Relaxed structures: Rb2TiCl4Br2

Films of Rb2TiCl4Br2 were cut with (100) or (101) faces. Each has the bulk's composition, and bare surfaces. Indices refer to the conventional cell of the ordered crystal (I4/mmm). On the cubic axes of the simpler crystal in which Cl and Br aren't told apart, (100) is of the type {110} and (101) is of the type {111}. The in-plane lattice was held at the bulk's, and all atoms relaxed.

Rb2TiCl4Br2 (I4/mmm), relaxed in r2SCAN+D3(BJ):
{"group": "I4/mmm", "cell": {"a": 7.122, "c": 10.091}, "sites": [["Br", "4e", 0, 0, 0.25], ["Cl", "8h", 0.2325, 0.2325, 0], ["Rb", "4d", 0, 0.5, 0.25], ["Ti", "2a", 0, 0, 0]]}

The (100) surface of Rb2TiCl4Br2 (I4/mmm), 10.7 Å film, relaxed in r2SCAN+D3(BJ):
27
Lattice="7.1228 0 0 0 10.0888 0 0 0 23.4304" pbc="T T F"
Cl 1.855 5.044 6.487
Cl 5.268 5.044 6.487
Ti 3.561 5.044 8.032
Br 3.561 2.512 8.08
Br 3.561 7.577 8.08
Rb 0 2.734 8.278
Rb 0 7.354 8.278
Cl 1.938 5.044 9.794
Cl 5.185 5.044 9.794
Cl 1.65 0 10.053
Cl 5.473 0 10.053
Ti 0 0 11.715
Br 0 2.527 11.715
Rb 3.561 2.586 11.715
Rb 3.561 7.503 11.715
Br 0 7.562 11.715
Cl 1.65 0 13.378
Cl 5.473 0 13.378
Cl 1.938 5.044 13.637
Cl 5.185 5.044 13.637
Rb 0 2.734 15.153
Rb 0 7.354 15.153
Br 3.561 2.512 15.35
Br 3.561 7.577 15.35
Ti 3.561 5.044 15.399
Cl 1.855 5.044 16.943
Cl 5.268 5.044 16.943

The (101) surface of Rb2TiCl4Br2 (I4/mmm), 11.7 Å film, relaxed in HSE06:
18
Lattice="7.3445 0.0141 0 -3.6571 6.3377 0 0 0 21.7408" pbc="T T F"
Br -1.692 3.248 6.285
Cl 1.745 3.304 6.565
Cl 0.077 6.195 6.565
Rb 0.03 0.017 6.69
Ti 0.026 4.239 7.806
Cl -0.031 2.318 9.167
Cl -1.666 5.151 9.167
Rb 3.73 2.152 9.376
Br 1.75 5.234 9.402
Br 1.95 1.125 12.338
Rb -0.03 4.207 12.365
Cl 5.365 1.208 12.574
Cl 3.731 4.04 12.574
Ti 3.673 2.12 13.935
Rb 3.67 6.342 15.051
Cl 3.623 0.164 15.176
Cl 1.954 3.055 15.176
Br 5.391 3.111 15.455

The (101) surface of Rb2TiCl4Br2 (I4/mmm), 11.7 Å film, relaxed in PBEsol:
18
Lattice="7.1378 0 0 -3.5659 6.1798 0 0 0 21.7408" pbc="T T F"
Br -1.698 3.139 6.39
Cl 1.73 3.188 6.646
Cl 0.06 6.082 6.646
Rb 0.05 0.029 6.773
Ti 0.022 4.132 7.898
Cl -0.026 2.221 9.264
Cl -1.656 5.046 9.264
Rb 3.615 2.086 9.412
Br 1.749 5.128 9.467
Br 1.835 1.059 12.274
Rb -0.032 4.1 12.329
Cl 5.24 1.141 12.477
Cl 3.61 3.966 12.477
Ti 3.561 2.055 13.843
Rb 3.534 6.158 14.968
Cl 3.523 0.104 15.094
Cl 1.853 2.998 15.094
Br 5.281 3.047 15.351

The (101) surface of Rb2TiCl4Br2 (I4/mmm), 11.7 Å film, relaxed in r2SCAN:
18
Lattice="7.2263 0.0051 0 -3.6058 6.2488 0 0 0 21.7408" pbc="T T F"
Br -1.714 3.175 6.358
Cl 1.737 3.227 6.602
Cl 0.057 6.137 6.602
Rb 0.055 0.032 6.711
Ti 0.025 4.179 7.868
Cl -0.019 2.257 9.243
Cl -1.662 5.103 9.243
Rb 3.659 2.111 9.399
Br 1.769 5.185 9.436
Br 1.864 1.076 12.305
Rb -0.026 4.15 12.342
Cl 5.294 1.158 12.498
Cl 3.652 4.004 12.498
Ti 3.607 2.082 13.873
Rb 3.578 6.229 15.03
Cl 3.575 0.123 15.139
Cl 1.896 3.034 15.139
Br 5.347 3.085 15.383

The (101) surface of Rb2TiCl4Br2 (I4/mmm), 11.7 Å film, relaxed in r2SCAN+D3(BJ):
18
Lattice="7.1284 0.0015 0 -3.5599 6.1694 0 0 0 21.7408" pbc="T T F"
Br -1.702 3.13 6.388
Cl 1.738 3.177 6.632
Cl 0.06 6.084 6.632
Rb 0.064 0.037 6.714
Ti 0.032 4.13 7.902
Cl -0.013 2.211 9.274
Cl -1.652 5.052 9.274
Rb 3.608 2.082 9.421
Br 1.771 5.134 9.46
Br 1.809 1.044 12.281
Rb -0.028 4.096 12.32
Cl 5.232 1.126 12.467
Cl 3.593 3.967 12.467
Ti 3.548 2.048 13.839
Rb 3.516 6.141 15.027
Cl 3.52 0.094 15.109
Cl 1.843 3.001 15.109
Br 5.282 3.048 15.353
